Relaxed point defects in Bi2Mo3O12 (P21/c)

Each is one defect in a periodic cell, named by the atoms that it adds and removes. Nearby atoms may have rearranged, and its site needn't be the most stable one. Unless it was free, the lattice is the bulk crystal's, which may come from another functional.

One interstitial N atom (Bi16Mo24NO96, charge -3), loosely relaxed in r2SCAN:
137
Lattice="4.9315 0 -10.8857 7.7091 -11.4632 -0.0321 -7.7091 -11.4632 0.0321" pbc="T T T"
O 3.219 -17.884 -10.567
O 2.429 -6.537 -10.641
O 9.247 -14.831 -10.274
O 5.373 -20.464 -10.149
Mo 0.177 -15.787 -10.069
O -1.813 -12.095 -10.115
O 5.732 -12.007 -10.091
O 2.936 -9.176 -10.104
Bi 4.346 -4.304 -10.068
Mo 4.006 -21.531 -10.001
Bi 3.633 -15.391 -10.014
Mo 4.361 -10.141 -9.992
O 5.681 -9.022 -9.998
O 10.32 -9.044 -10.038
Mo 7.657 -15.517 -9.81
O 9.706 -11.814 -9.843
O 1.46 -14.467 -9.522
O 5.834 -14.933 -9.372
O 1.612 -11.651 -9.373
O 5.305 -6.475 -9.176
O 6.09 -3.38 -9.182
O 5.53 -17.917 -9.039
O 0.302 -16.926 -8.75
O 3.553 -2.447 -8.781
O 3.593 -13.621 -8.676
Mo 9.63 -13.049 -8.68
O 8.068 -16.66 -8.578
O 7.888 -13.716 -8.563
O 4.172 -22.324 -8.363
Bi 1.718 -18.757 -8.31
Mo 1.794 -12.891 -8.254
O 4.306 -10.865 -8.308
Bi 1.76 -7.18 -8.201
O 3.287 -16.484 -8.091
Bi 5.677 -13.019 -8.11
Bi -2.03 -13.037 -8.034
O 3.21 -5.182 -7.95
O 7.143 -10.933 -7.76
O -0.718 -10.71 -7.828
O 7.294 -7.932 -7.751
O 3.869 -19.629 -7.642
O 0.163 -13.261 -7.6
O 3.828 -8.085 -7.564
Mo 5.524 -7.29 -7.628
Mo 5.486 -18.701 -7.515
O -0.424 -7.803 -7.475
O 9.804 -12.214 -7.139
O 9.258 -9.242 -7.069
O 1.514 -9.243 -6.99
O 2.414 -12.061 -6.738
Mo 7.493 -9.75 -6.573
Mo -0.271 -9.696 -6.545
O 5.45 -6.059 -6.478
O 1.887 -17.748 -6.351
O 5.126 -17.483 -6.355
Mo 3.311 -15.897 -6.356
O 1.995 -14.762 -6.355
Bi 3.595 -21.461 -6.323
Bi 3.564 -10.047 -6.315
Mo 3.256 -4.393 -6.315
O 4.674 -14.819 -6.189
O 5.791 -9.056 -6.235
O 1.674 -6.315 -6.213
O 1.867 -3.335 -6.191
O 4.623 -3.305 -6.247
O -1.996 -9.04 -6.08
O 4.996 -12.126 -5.691
O -2.833 -12.102 -5.621
O 0.028 -10.829 -5.202
O 7.813 -10.734 -5.135
O 0.388 -19.498 -4.796
O 6.925 -13.855 -4.671
Bi 1.356 -12.914 -4.695
O 3.29 -5.247 -4.701
O 3.096 -19.609 -4.629
Mo 1.778 -18.478 -4.617
O 3.095 -16.618 -4.618
O -0.852 -13.851 -4.623
O 0.3 -8.152 -4.595
O 3.01 -8.2 -4.617
Bi 1.361 -1.526 -4.554
Mo 1.683 -7.093 -4.55
O -0.328 -5.429 -4.521
O -0.391 -16.84 -4.445
Mo 5.185 -13.198 -4.309
Mo -2.521 -13.144 -4.228
O 2.808 -10.991 -4.057
O 3.411 -13.711 -3.922
O -4.278 -13.681 -3.815
O -4.864 -10.731 -3.709
O 5.352 -15.078 -3.311
O 1.118 -14.818 -3.3
Mo -0.567 -4.234 -3.333
O 1.09 -3.367 -3.256
Mo -0.539 -15.656 -3.244
O -2.312 -14.999 -3.093
O 5.503 -12.084 -3.035
O -2.146 -11.988 -3.006
O 1.725 -17.852 -2.88
O 1.772 -6.349 -2.851
Bi -0.783 -9.949 -2.797
Bi 3.185 -15.673 -2.654
O 0.736 -12.02 -2.65
Bi 6.831 -9.954 -2.72
Bi 3.303 -4.31 -2.652
O 4.751 -6.25 -2.569
Mo 2.922 -10.202 -2.454
O 0.772 -0.662 -2.476
O 4.559 -17.758 -2.424
O 4.48 -9.364 -2.347
Mo -4.765 -9.937 -2.155
O -2.966 -9.356 -2.235
O 1.468 -9.145 -2.208
O 1.218 -20.617 -2.131
O -0.611 -5.11 -1.838
O -0.371 -16.502 -1.721
O -1.12 -19.487 -1.606
O -1.006 -7.982 -1.62
O 2.832 -11.342 -1.173
Mo -2.783 -7.476 -1.201
O -4.853 -11.203 -1.022
Mo 4.992 -7.054 -1.041
Bi 0.949 -18.664 -0.89
O 2.099 -13.885 -0.854
O -0.601 -13.75 -0.898
Mo 0.808 -12.731 -0.937
O -4.532 -8.159 -0.859
Mo 1.047 -1.467 -0.851
O -5.272 -14.01 -0.785
O -0.6 -10.881 -0.83
O 6.765 -10.907 -0.766
Bi 1.133 -7.125 -0.825
O -0.325 -2.554 -0.744
N -3.681 -16.505 -0.37
O 3.4 -7.635 -0.434
O 2.323 -16.567 -0.3
O 1.398 -4.984 -0.22

One interstitial N atom (Bi16Mo24NO96, charge -1), loosely relaxed in r2SCAN:
137
Lattice="4.9315 0 -10.8857 7.7091 -11.4632 -0.0321 -7.7091 -11.4632 0.0321" pbc="T T T"
O 2.567 -6.401 -10.697
O 2.571 -17.887 -10.583
O 5.536 -20.572 -10.063
O 1.686 -14.834 -10.082
O 9.377 -14.816 -10.107
O 5.594 -12.019 -10.052
O 10.526 -9.152 -10.126
O 2.809 -9.122 -10.13
Mo 4.191 -21.674 -9.992
Bi 3.834 -15.734 -9.994
O -2.286 -12.173 -9.981
Mo 4.186 -10.16 -10.015
O 5.523 -9.052 -10.041
Bi 3.789 -4.263 -10.03
O 2.198 -11.808 -9.897
O 9.83 -11.83 -9.844
Mo -0.047 -15.503 -9.686
Mo 7.66 -15.482 -9.718
O 5.904 -14.942 -9.263
O 5.342 -17.858 -9.17
O 5.346 -6.422 -9.187
O 5.898 -3.555 -9.237
O 3.6 -13.871 -8.699
O 0.15 -13.589 -8.69
Mo 1.934 -12.997 -8.716
O 3.58 -2.431 -8.652
O 7.886 -13.595 -8.597
Mo 9.646 -12.994 -8.628
O 8.027 -16.635 -8.502
O 0.34 -16.623 -8.448
O 4.226 -10.858 -8.281
Bi 1.735 -18.721 -8.232
O -3.469 -10.894 -8.243
Bi 1.706 -7.257 -8.25
Bi 5.662 -12.968 -8.079
O 3.174 -5.161 -8.067
O 3.162 -16.593 -8.038
Bi -2.038 -13.047 -8.021
O -0.662 -10.921 -7.829
O 7.081 -10.901 -7.835
O -0.489 -7.875 -7.687
O 7.226 -7.864 -7.691
Mo 5.452 -7.26 -7.654
O 3.798 -19.565 -7.632
Mo 5.451 -18.706 -7.645
O 3.779 -8.123 -7.631
O 2.034 -12.16 -7.185
O 9.804 -12.096 -7.114
O 1.482 -9.22 -7.073
O 9.188 -9.216 -7.044
Mo -0.289 -9.761 -6.624
Mo 7.417 -9.737 -6.624
O 5.257 -6.07 -6.46
O 5.257 -17.517 -6.445
Mo 3.202 -4.434 -6.355
O 1.897 -3.307 -6.367
Bi 3.537 -21.515 -6.321
Mo 3.212 -15.9 -6.309
O 1.874 -14.8 -6.261
Bi 3.547 -9.985 -6.338
O 5.687 -9.081 -6.263
O 1.789 -6.306 -6.285
O 1.856 -17.795 -6.249
O 4.586 -14.852 -6.195
O -1.974 -9.089 -6.193
O 4.597 -3.409 -6.212
O -2.869 -12.172 -5.68
O 4.833 -12.154 -5.703
O 0.089 -10.769 -5.223
O 7.724 -10.746 -5.208
O 0.274 -19.484 -4.707
O -0.781 -13.808 -4.663
O 6.909 -13.811 -4.677
O 3.135 -16.624 -4.584
Bi 1.394 -12.927 -4.553
O 0.349 -8.059 -4.638
O 3.059 -8.136 -4.61
Mo 1.734 -7.02 -4.55
O 3.106 -5.148 -4.62
Mo 1.659 -18.47 -4.522
O -0.297 -16.835 -4.47
Bi 1.466 -1.344 -4.517
O 2.965 -19.651 -4.403
O -0.304 -5.375 -4.418
Mo -2.494 -13.162 -4.26
Mo 5.222 -13.168 -4.295
O -4.948 -10.844 -4.115
O -4.263 -13.69 -3.785
O 3.435 -13.706 -3.835
O 2.874 -10.812 -3.744
Mo -0.528 -15.66 -3.257
O 1.126 -14.781 -3.251
O 1.142 -3.323 -3.257
O -2.302 -15.046 -3.226
O 5.412 -15.035 -3.219
Mo -0.512 -4.184 -3.224
O -2.14 -11.98 -3.077
O 5.559 -12.013 -3.078
O 1.691 -17.746 -2.832
Bi -0.716 -9.868 -2.815
Bi 6.984 -9.936 -2.787
O 1.793 -6.333 -2.822
Bi 3.192 -4.212 -2.651
Bi 3.245 -15.634 -2.644
O 0.741 -12.086 -2.591
Mo -4.649 -9.711 -2.65
O -2.819 -9.113 -2.509
O 0.771 -0.615 -2.541
O -2.999 -6.17 -2.447
O 1.268 -20.47 -2.256
O 4.751 -9.3 -2.263
O 4.592 -6.295 -2.34
Mo 3.02 -9.971 -2.214
O 1.398 -9.056 -2.151
O -0.459 -16.509 -1.74
O -0.379 -5.039 -1.702
O -0.988 -19.45 -1.554
O -0.888 -7.938 -1.601
N -4.753 -10.82 -1.356
Mo -2.687 -7.375 -1.268
Mo 4.968 -7.446 -1.128
O 2.851 -11.154 -1.01
Bi 1.12 -18.764 -0.885
Mo 0.735 -12.775 -0.879
O -0.671 -10.88 -0.85
O 7.005 -10.941 -0.854
O -4.392 -8.005 -0.933
O -0.692 -2.438 -0.903
Mo 0.705 -1.391 -0.853
O -0.604 -13.876 -0.842
Bi 1.141 -7.21 -0.837
O 2.114 -13.816 -0.72
O 3.289 -8.114 -0.682
O 2.002 -2.542 -0.708
O -5.136 -11.513 -0.396
O 2.398 -16.499 -0.224
O 2.45 -5.109 -0.212

One interstitial N atom (Bi16Mo24NO96, charge +1, atomic moments summing to 1.5 μB), loosely relaxed in r2SCAN:
137
Lattice="4.9315 0 -10.8857 7.7091 -11.4632 -0.0321 -7.7091 -11.4632 0.0321" pbc="T T T"
O 2.627 -17.955 -10.577
O 2.6 -6.455 -10.643
O 10.655 -9.128 -10.383
O 2.768 -9.127 -10.186
O 1.666 -14.826 -10.082
O 9.373 -14.816 -10.148
O 5.673 -12.017 -10.094
O 5.46 -9.019 -10.103
Mo 4.311 -21.632 -10.041
O 5.629 -20.519 -10.038
Bi 3.845 -15.709 -9.983
O -2.107 -12.038 -10.029
Mo 4.164 -10.151 -10.043
N 8.118 -8.555 -9.957
Bi 3.812 -4.218 -9.986
O 2.074 -11.799 -9.877
O 9.768 -11.769 -9.912
Mo -0.051 -15.47 -9.696
Mo 7.67 -15.483 -9.738
O 5.906 -14.949 -9.296
O 5.892 -3.465 -9.288
O 5.356 -17.859 -9.194
O 5.365 -6.411 -9.12
O 3.605 -13.836 -8.728
Mo 1.926 -12.982 -8.679
Mo 9.625 -12.955 -8.718
O 3.589 -2.358 -8.73
O 0.161 -13.606 -8.605
O 7.876 -13.611 -8.648
O 0.298 -16.625 -8.479
O 8.038 -16.613 -8.512
O 4.221 -10.878 -8.335
O -3.496 -10.842 -8.291
Bi 1.667 -18.657 -8.175
Bi 1.705 -7.269 -8.235
Bi -2.032 -12.983 -8.06
Bi 5.684 -12.963 -8.119
O 3.201 -16.561 -7.992
O 3.159 -5.097 -8.048
O -0.653 -10.898 -7.82
O 7.073 -10.856 -7.811
O 3.8 -19.59 -7.659
Mo 5.456 -18.704 -7.663
O 3.787 -8.151 -7.654
O -0.482 -7.855 -7.66
Mo 5.422 -7.236 -7.583
O 7.212 -7.776 -7.49
O 9.752 -12.121 -7.182
O 2.064 -12.131 -7.15
O 1.478 -9.226 -7.063
O 9.177 -9.187 -7.059
Mo -0.29 -9.748 -6.605
Mo 7.418 -9.711 -6.592
O 5.258 -17.515 -6.471
Bi 3.553 -21.424 -6.353
Bi 3.545 -10.039 -6.367
O 5.106 -6.043 -6.407
Mo 3.289 -15.857 -6.286
O 1.844 -6.331 -6.268
Mo 3.241 -4.457 -6.305
O 1.714 -17.703 -6.171
O 1.933 -14.769 -6.236
O 4.66 -14.794 -6.199
O -2.001 -9.081 -6.211
O 5.679 -9.102 -6.211
O 1.891 -3.358 -6.232
O 4.594 -3.382 -6.183
O -2.868 -12.169 -5.665
O 4.892 -12.142 -5.715
O 0.042 -10.773 -5.205
O 7.771 -10.756 -5.18
O -0.823 -13.865 -4.658
O 6.907 -13.854 -4.668
O 0.375 -8.074 -4.701
O 0.329 -19.577 -4.637
O 3.058 -19.623 -4.635
O 3.262 -16.624 -4.6
Bi 1.365 -12.979 -4.605
O 3.091 -8.231 -4.581
Mo 1.788 -7.089 -4.562
O 3.167 -5.202 -4.58
Bi 1.373 -1.543 -4.629
Mo 1.711 -18.527 -4.541
O -0.431 -16.904 -4.355
O -0.486 -5.373 -4.37
Mo -2.513 -13.188 -4.274
Mo 5.207 -13.164 -4.313
O 3.453 -13.72 -3.872
O 2.864 -10.934 -3.92
O -4.279 -13.728 -3.81
O -4.8 -10.821 -3.733
O 1.131 -14.831 -3.289
O 1.125 -3.364 -3.272
Mo -0.545 -15.69 -3.184
Mo -0.552 -4.208 -3.162
O -2.302 -15.06 -3.116
O 5.433 -15.008 -3.091
O -2.14 -12.014 -3.069
O 5.557 -11.985 -3.106
Bi 7.094 -10.044 -2.932
O 1.733 -6.351 -2.857
O 1.784 -17.777 -2.837
Bi -0.786 -10.02 -2.822
O 8.408 -12.052 -2.707
Bi 3.21 -15.659 -2.641
O 0.699 -12.087 -2.625
Bi 3.212 -4.207 -2.635
Mo 2.949 -10.098 -2.372
O -3.102 -6.297 -2.334
O 1.364 -20.538 -2.244
Mo -4.699 -9.974 -2.217
O -2.932 -9.34 -2.233
O 4.577 -9.263 -2.162
O 1.46 -9.068 -2.198
O 4.47 -6.429 -2.241
O -0.915 -19.365 -1.714
O -0.391 -16.527 -1.65
O -0.963 -7.987 -1.665
O -0.363 -5.117 -1.631
O 2.777 -11.252 -1.134
Mo -2.735 -7.466 -1.145
Mo 5.147 -7.532 -1.124
O -4.938 -11.145 -1.012
Bi 1.187 -18.626 -0.869
Mo 0.779 -12.791 -0.899
O -0.696 -10.926 -0.853
O 7.164 -10.913 -0.911
Bi 0.894 -7.058 -0.945
O -0.555 -2.415 -0.9
Mo 0.753 -1.282 -0.922
O -0.57 -13.878 -0.825
O 2.133 -13.874 -0.777
O -5.569 -13.776 -0.759
O -4.45 -8.11 -0.751
O 2.403 -16.554 -0.235
O 3.244 -8.09 -0.233
O 2.355 -5.02 -0.243

One interstitial N atom (Bi16Mo24NO96, charge +3), loosely relaxed in r2SCAN:
137
Lattice="4.9315 0 -10.8857 7.7091 -11.4632 -0.0321 -7.7091 -11.4632 0.0321" pbc="T T T"
O 1.812 -15.034 -10.687
O 2.627 -17.879 -10.596
O 2.538 -6.391 -10.607
O 2.851 -9.111 -10.175
O 5.513 -20.527 -10.056
O 9.398 -14.814 -10.063
O 5.528 -12.085 -10.075
O 10.511 -9.133 -10.118
Mo 4.18 -21.634 -10.007
O -2.113 -12.01 -10.034
Mo 4.211 -10.161 -9.993
Bi 3.762 -4.285 -9.969
Bi 4.054 -15.993 -9.898
O 9.779 -11.787 -9.854
O 5.537 -9.055 -9.937
Mo -0.175 -15.396 -9.811
O 2.299 -11.71 -9.835
Mo 7.695 -15.502 -9.65
O 5.345 -17.876 -9.173
O 5.928 -14.952 -9.226
O 5.337 -6.385 -9.182
O 5.912 -3.535 -9.205
O 0.465 -13.669 -8.831
O 0.48 -16.491 -8.677
Mo 9.639 -12.969 -8.651
O 3.611 -2.36 -8.665
O 3.488 -13.898 -8.649
O 7.877 -13.613 -8.597
Mo 2.05 -12.817 -8.553
O 0.334 -5.205 -8.421
O 4.256 -10.897 -8.253
Bi 1.703 -18.727 -8.207
O -3.457 -10.909 -8.23
Bi 1.737 -7.282 -8.203
Bi 5.712 -12.978 -8.069
O 3.189 -16.635 -7.989
Bi -2.149 -12.848 -7.989
O 3.136 -5.145 -8.025
O -0.583 -10.965 -7.812
O 7.081 -10.933 -7.842
O 3.812 -8.171 -7.652
O -0.466 -7.899 -7.677
O 7.228 -7.863 -7.699
Mo 5.457 -7.266 -7.668
O 3.796 -19.583 -7.587
Mo 5.482 -18.749 -7.619
O 9.762 -12.128 -7.125
O 9.199 -9.223 -7.068
O 2.083 -11.985 -6.988
O 1.498 -9.219 -6.999
Mo -0.262 -9.775 -6.61
Mo 7.435 -9.771 -6.624
O 5.234 -6.1 -6.458
O 5.355 -17.562 -6.434
Bi 3.595 -10.049 -6.36
Bi 3.546 -21.425 -6.287
O 1.704 -17.745 -6.252
Mo 3.191 -15.868 -6.298
O 1.861 -14.734 -6.261
Mo 3.209 -4.464 -6.289
O 4.588 -14.86 -6.214
O -1.982 -9.098 -6.238
O 5.736 -9.115 -6.236
O 1.926 -6.425 -6.198
O 1.878 -3.356 -6.235
O 4.581 -3.416 -6.189
O -2.826 -12.193 -5.747
O 4.856 -12.158 -5.713
O 7.783 -10.797 -5.224
O 0.046 -10.73 -5.167
O -0.771 -13.88 -4.697
O 6.916 -13.83 -4.694
O 0.319 -19.615 -4.645
O 3.026 -19.601 -4.642
Mo 1.665 -18.523 -4.555
O 3.164 -16.632 -4.619
Bi 1.36 -13.032 -4.642
O 0.311 -8.007 -4.58
O 3.13 -5.192 -4.561
Bi 1.345 -1.485 -4.567
O -0.314 -16.972 -4.402
Mo 1.711 -7.019 -4.446
O -0.284 -5.364 -4.412
Mo -2.498 -13.202 -4.306
Mo 5.209 -13.173 -4.297
O 2.981 -8.249 -4.155
O 3.44 -13.71 -3.857
O -4.261 -13.681 -3.828
O 2.854 -10.841 -3.762
O -4.807 -10.792 -3.704
Mo -0.529 -15.683 -3.317
O -2.313 -15.081 -3.331
O 1.155 -14.847 -3.336
O 5.411 -15.052 -3.213
Mo -0.528 -4.204 -3.197
O 1.116 -3.291 -3.196
O -2.118 -12.027 -3.122
O 5.558 -12.008 -3.096
O 1.754 -17.831 -2.834
Bi 7.038 -9.96 -2.849
Bi -0.83 -9.847 -2.827
O 1.703 -6.257 -2.779
Bi 3.222 -15.684 -2.657
Bi 3.225 -4.153 -2.658
O 8.443 -12.043 -2.601
O 0.712 -12.219 -2.541
Mo 2.999 -9.681 -2.513
O 4.746 -9.257 -2.384
O 4.696 -6.2 -2.36
O -3.132 -6.279 -2.327
Mo -4.683 -9.979 -2.166
O -2.934 -9.3 -2.23
O 1.318 -9 -2.212
O 1.349 -20.582 -2.131
O -0.436 -16.358 -1.705
O -0.439 -5.066 -1.675
O -0.964 -19.457 -1.589
O -0.981 -7.931 -1.603
Mo 5.016 -7.383 -1.172
O 2.728 -10.951 -1.064
Mo -2.742 -7.422 -1.119
O -4.803 -11.184 -0.989
Bi 1.139 -18.732 -0.865
Mo 1.371 -12.167 -0.888
O 6.979 -10.906 -0.858
O -0.457 -10.781 -0.874
O 3.285 -8.01 -0.851
Mo 0.716 -1.316 -0.865
N -2.753 -14.168 -0.755
Bi 1.083 -7.136 -0.817
O -0.616 -2.408 -0.84
O -1.563 -13.952 -0.739
O 2.151 -13.677 -0.736
O -4.437 -8.127 -0.721
O -5.614 -13.845 -0.599
O 2.257 -5.028 -0.299
O 2.4 -16.465 -0.189

One interstitial N atom (Bi16Mo24NO96, charge +5), loosely relaxed in r2SCAN:
137
Lattice="4.9315 0 -10.8857 7.7091 -11.4632 -0.0321 -7.7091 -11.4632 0.0321" pbc="T T T"
N 0.787 -12.124 -10.802
O 2.588 -17.841 -10.706
O 2.487 -6.342 -10.553
O 5.15 -0.681 -10.427
O 5.333 -20.621 -10.254
Mo 3.945 -21.611 -10.051
Bi 3.825 -15.612 -10.111
O 9.293 -14.842 -10.105
O 5.731 -11.922 -10.065
O 5.561 -8.917 -10.074
Bi 3.758 -4.333 -10.101
Mo 4.23 -10.037 -9.988
O 2.798 -9.054 -10.048
O 10.339 -9.032 -10.014
O 1.582 -12.093 -9.881
O 9.863 -11.834 -9.949
Mo 7.605 -15.511 -9.687
O 1.646 -15.015 -9.711
Mo -0.138 -15.594 -9.618
O 5.251 -6.279 -9.502
O 5.846 -3.42 -9.472
O 5.849 -14.951 -9.258
O 5.41 -18.067 -9.043
O 3.552 -13.754 -8.765
Mo 9.589 -13.013 -8.736
O 3.508 -2.468 -8.698
O 7.817 -13.601 -8.637
O -0.021 -16.901 -8.503
O 7.985 -16.691 -8.495
O 4.171 -22.315 -8.348
O 0.071 -13.837 -8.315
O 4.195 -10.819 -8.33
Bi 1.666 -18.813 -8.244
Bi 1.679 -7.215 -8.175
O 3.333 -16.608 -8.084
Bi -2.185 -13.021 -8.118
Bi 5.661 -12.898 -8.106
Mo 1.879 -13.655 -7.962
O 3.193 -5.184 -8.011
O -0.564 -10.909 -7.859
Mo 5.487 -7.011 -7.885
O 7.011 -7.975 -7.657
O 3.777 -19.639 -7.614
O 6.97 -10.936 -7.648
Mo 5.449 -18.824 -7.507
O 4.002 -8.028 -7.517
O -0.467 -7.883 -7.537
O 9.743 -12.16 -7.218
O 1.991 -12.182 -7.086
O 9.16 -9.187 -7.083
O 1.529 -9.238 -6.98
O 5.438 -5.787 -6.71
O 2.065 -14.823 -6.599
Mo -0.228 -9.814 -6.6
Mo 7.462 -9.806 -6.459
Bi 3.546 -21.528 -6.377
Mo 3.464 -4.296 -6.42
O 4.824 -3.173 -6.447
O 1.905 -17.797 -6.304
O 5.064 -17.545 -6.315
Mo 3.584 -16.185 -6.345
O -2.037 -9.166 -6.304
O 2.03 -3.285 -6.268
O 4.677 -14.881 -6.192
Bi 3.65 -9.891 -6.225
O 1.619 -6.34 -6.174
O -2.756 -12.098 -5.751
O 4.972 -12.202 -5.571
O 5.885 -9.352 -5.583
O 0.04 -10.853 -5.188
O 8.142 -10.781 -5.162
O 3.518 -5.111 -4.831
O 6.958 -14.006 -4.726
O -0.684 -13.764 -4.651
O 2.94 -8.255 -4.659
Bi 1.422 -1.705 -4.672
O 2.994 -19.634 -4.576
O 0.306 -19.494 -4.589
Mo 1.737 -18.459 -4.55
O 3.048 -16.559 -4.606
O 0.156 -8.248 -4.631
Mo 1.545 -7.187 -4.591
O -0.169 -16.814 -4.46
Bi 1.43 -12.816 -4.437
O -0.406 -5.57 -4.398
Mo -2.417 -13.142 -4.339
Mo 5.306 -13.28 -4.244
O -4.187 -13.738 -3.974
O 2.879 -10.822 -3.868
O 3.547 -13.702 -3.767
Mo -0.452 -15.634 -3.268
O 5.433 -15.203 -3.286
O -2.218 -15.017 -3.262
O -4.79 -11.031 -3.318
O 1.173 -3.492 -3.349
O 1.185 -14.72 -3.195
Bi 6.807 -9.546 -3.211
Mo -0.509 -4.35 -3.233
O -2.146 -12.002 -3.092
O 1.797 -6.315 -3.004
O 5.868 -12.221 -2.937
O 1.818 -17.815 -2.808
Bi -0.714 -9.927 -2.797
Bi 3.319 -4.276 -2.816
Bi 3.221 -15.64 -2.581
O 4.714 -9.097 -2.594
O 0.721 -11.946 -2.549
O 4.652 -6.166 -2.483
Mo 3.021 -9.857 -2.385
O -3.085 -9.185 -2.378
O 0.82 -0.905 -2.354
O -3.126 -6.265 -2.285
O 1.327 -9.054 -2.233
O 1.421 -20.6 -2.134
Mo -4.673 -9.932 -2.049
O -0.96 -19.358 -1.718
O -0.366 -16.473 -1.732
O -0.357 -5.175 -1.677
O -1.03 -7.996 -1.517
Mo 4.968 -7.333 -1.267
Mo 7.26 -12.463 -1.222
O 3.061 -10.99 -1.149
Mo -2.763 -7.389 -1.055
O -1.036 -2.629 -1.077
O 6.474 -10.708 -1.041
Bi 1.108 -18.62 -0.867
O 3.307 -8.018 -0.888
Bi 1.059 -7.157 -0.92
O -0.641 -13.804 -0.764
O 2.091 -13.753 -0.76
Mo 0.718 -12.718 -0.835
O -0.779 -10.871 -0.763
O -4.446 -8.068 -0.614
O -4.7 -13.104 -0.411
O -4.484 -10.902 -0.388
O 2.46 -4.882 -0.34
O 2.296 -16.499 -0.222

One interstitial N atom (Bi16Mo24NO96, charge -2, atomic moments summing to 0.7 μB), loosely relaxed in r2SCAN:
137
Lattice="4.9315 0 -10.8857 7.7091 -11.4632 -0.0321 -7.7091 -11.4632 0.0321" pbc="T T T"
O 2.93 -17.92 -10.605
O 2.453 -6.48 -10.637
O 9.398 -14.837 -10.204
O 10.488 -9.128 -10.181
O 5.491 -20.53 -10.094
O 5.715 -12.021 -10.059
O 2.85 -9.122 -10.1
Mo 4.156 -21.637 -9.999
Bi 3.881 -15.644 -10.015
O -2.159 -12.028 -9.984
Mo 4.234 -10.153 -9.982
O 5.564 -9.05 -9.978
Bi 4.101 -4.329 -10.007
O 9.938 -11.8 -9.901
Mo 7.746 -15.494 -9.775
Mo 0.037 -15.419 -9.784
O 1.891 -14.668 -9.774
O 2.181 -11.751 -9.801
O 5.99 -14.913 -9.279
O 5.255 -6.47 -9.192
O 5.894 -3.451 -9.157
O 5.444 -17.869 -9.123
O 0.191 -13.573 -8.658
Mo 9.718 -12.987 -8.694
O 3.615 -2.444 -8.662
O 0.33 -16.646 -8.581
O 3.73 -13.738 -8.632
O 7.977 -13.616 -8.633
Mo 2.006 -12.961 -8.623
O 0.401 -5.172 -8.503
Bi 1.692 -18.633 -8.307
O 4.278 -10.867 -8.275
O -3.494 -10.802 -8.238
Bi 1.72 -7.202 -8.201
Bi 5.782 -12.976 -8.088
O 3.236 -16.572 -8.048
Bi -1.989 -13.03 -8.023
O 3.211 -5.152 -7.966
O 7.146 -10.879 -7.853
O -0.618 -10.877 -7.825
O 7.255 -7.859 -7.75
O 3.812 -19.563 -7.635
Mo 5.471 -18.703 -7.6
O -0.463 -7.869 -7.61
Mo 5.476 -7.281 -7.638
O 3.785 -8.101 -7.548
O 9.823 -12.135 -7.167
O 9.224 -9.181 -7.1
O 2.07 -12.133 -7.045
O 1.491 -9.232 -7.004
Mo -0.275 -9.753 -6.586
Mo 7.481 -9.721 -6.636
O 5.383 -6.049 -6.488
O 5.235 -17.514 -6.402
Bi 3.559 -21.422 -6.322
O 1.793 -17.738 -6.313
Mo 3.233 -15.899 -6.332
O 1.901 -14.786 -6.325
Bi 3.549 -10.017 -6.328
O 5.747 -9.067 -6.283
Mo 3.277 -4.415 -6.278
O 4.609 -14.858 -6.15
O -1.999 -9.087 -6.187
O 1.666 -6.334 -6.214
O 4.635 -3.329 -6.154
O 1.895 -3.346 -6.142
O 4.856 -12.173 -5.723
O -2.861 -12.108 -5.611
O 0.033 -10.794 -5.188
O 7.8 -10.737 -5.224
O 0.335 -19.526 -4.755
O 6.89 -13.839 -4.707
O 3.302 -5.304 -4.695
O 3.049 -19.6 -4.618
Mo 1.718 -18.489 -4.595
O 3.099 -16.644 -4.611
O -0.833 -13.853 -4.637
Bi 1.353 -12.955 -4.611
O 3.02 -8.216 -4.614
O 0.307 -8.125 -4.571
Mo 1.7 -7.089 -4.531
O -0.315 -5.403 -4.459
Bi 1.371 -1.533 -4.546
O -0.397 -16.864 -4.424
Mo 5.169 -13.202 -4.324
Mo -2.53 -13.151 -4.229
O 2.86 -10.965 -3.955
O 3.402 -13.741 -3.877
O -4.28 -13.651 -3.767
O -4.836 -10.774 -3.68
O 5.362 -15.068 -3.259
O 1.113 -14.823 -3.277
Mo -0.57 -4.226 -3.261
Mo -0.555 -15.673 -3.226
O 1.055 -3.31 -3.201
O -2.319 -15.04 -3.106
O 5.494 -12.048 -3.09
O -2.119 -12.004 -3.014
O 1.715 -17.832 -2.865
Bi 6.958 -9.986 -2.817
Bi -0.755 -9.939 -2.765
O 1.793 -6.355 -2.823
Bi 3.202 -15.69 -2.645
O 0.736 -12.07 -2.609
O 8.386 -12.072 -2.616
Bi 3.243 -4.293 -2.585
Mo 2.948 -10.165 -2.37
O -3.112 -6.31 -2.391
O 4.642 -6.333 -2.33
O 1.275 -20.571 -2.211
O -2.937 -9.369 -2.203
O 4.522 -9.28 -2.192
O 1.474 -9.151 -2.171
Mo -4.73 -9.942 -2.148
O -0.547 -5.101 -1.762
O -0.396 -16.523 -1.704
O -1.009 -19.557 -1.605
O -0.99 -7.981 -1.589
Mo -2.742 -7.468 -1.177
O 2.829 -11.32 -1.113
O -4.944 -11.128 -0.955
Mo 4.994 -7.418 -1.047
Bi 1.047 -18.702 -0.897
Mo 0.81 -12.767 -0.886
O 6.998 -10.947 -0.866
Mo 0.71 -1.301 -0.85
O 2.14 -13.879 -0.792
O -0.562 -13.831 -0.818
O -0.617 -10.894 -0.813
O -4.51 -8.145 -0.844
O -0.576 -2.468 -0.784
Bi 1.195 -7.056 -0.732
O -5.589 -13.747 -0.628
N -3.923 -16.047 -0.35
O 2.396 -16.546 -0.255
O 3.335 -7.73 -0.323
O 1.571 -4.945 -0.135
